Relaxed point defects in LiSbS2 (Pnma)

Each is one defect in a periodic cell, named by the atoms that it adds and removes. Nearby atoms may have rearranged, and its site needn't be the most stable one. Unless it was free, the lattice is the bulk crystal's, which may come from another functional.

Sb in place of one Li atom (Li15S32Sb17, charge +1, atomic moments summing to 0.5 μB), loosely relaxed in r2SCAN+rVV10:
64
Lattice="5.9629 -7.7326 0 5.9629 7.7326 0 0 0 15.2013" pbc="T T T"
Sb 7.317 -2.86 0.871
Sb 1.356 0.926 0.872
Sb 7.363 0.895 0.876
Sb 7.363 4.909 0.879
S 3.855 0.818 1.193
S 3.855 4.974 1.208
S 3.795 -2.917 1.291
S 9.757 0.987 1.287
S 7.033 -4.834 2.542
Li 4.466 -4.833 2.644
S 6.923 -1.011 2.552
S 0.952 -0.922 2.554
S 6.751 2.894 2.571
Li 4.458 -1.054 2.689
Li 10.415 -0.873 2.689
Sb 4.13 2.893 2.72
S 3.915 -4.83 5.003
Li 7.251 -4.83 5.02
Li 1.44 -0.963 4.966
Li 7.403 -0.964 4.966
Li 7.387 2.904 4.969
S 9.875 -0.974 5.055
S 3.912 -0.949 5.052
S 3.753 2.908 5.398
S 6.773 -2.883 6.331
S 0.81 0.955 6.332
S 6.779 0.972 6.333
S 6.778 4.835 6.334
Sb 4.36 -2.898 6.66
Sb 10.323 0.98 6.661
Sb 4.405 0.876 6.842
Sb 4.404 4.94 6.843
Sb 7.529 -4.841 8.521
Sb 7.562 2.894 8.54
Sb 1.602 -0.972 8.568
Sb 7.563 -0.972 8.564
S 5.122 -4.835 8.865
S 5.147 -0.974 8.919
S 11.112 -0.962 8.926
S 5.146 2.896 8.912
Li 4.527 -2.933 10.224
S 8.002 -2.904 10.178
S 2.044 0.966 10.18
Li 4.492 0.972 10.231
S 8.037 0.966 10.174
Li 10.488 0.995 10.224
Li 4.487 4.82 10.228
S 8.039 4.826 10.176
Li 7.509 -2.929 12.54
S 5.082 0.941 12.542
Li 1.546 0.983 12.541
Li 7.547 0.989 12.534
S 5.079 4.846 12.537
Li 7.544 4.8 12.535
S 5.036 -2.972 12.587
S 10.998 1.029 12.588
S 8.18 -4.84 13.901
S 2.182 -0.982 13.912
S 8.146 -0.964 13.908
Sb 4.667 2.894 14.043
S 8.111 2.896 13.961
Sb 4.632 -1.034 14.13
Sb 10.596 -0.917 14.123
Sb 4.578 -4.835 14.277
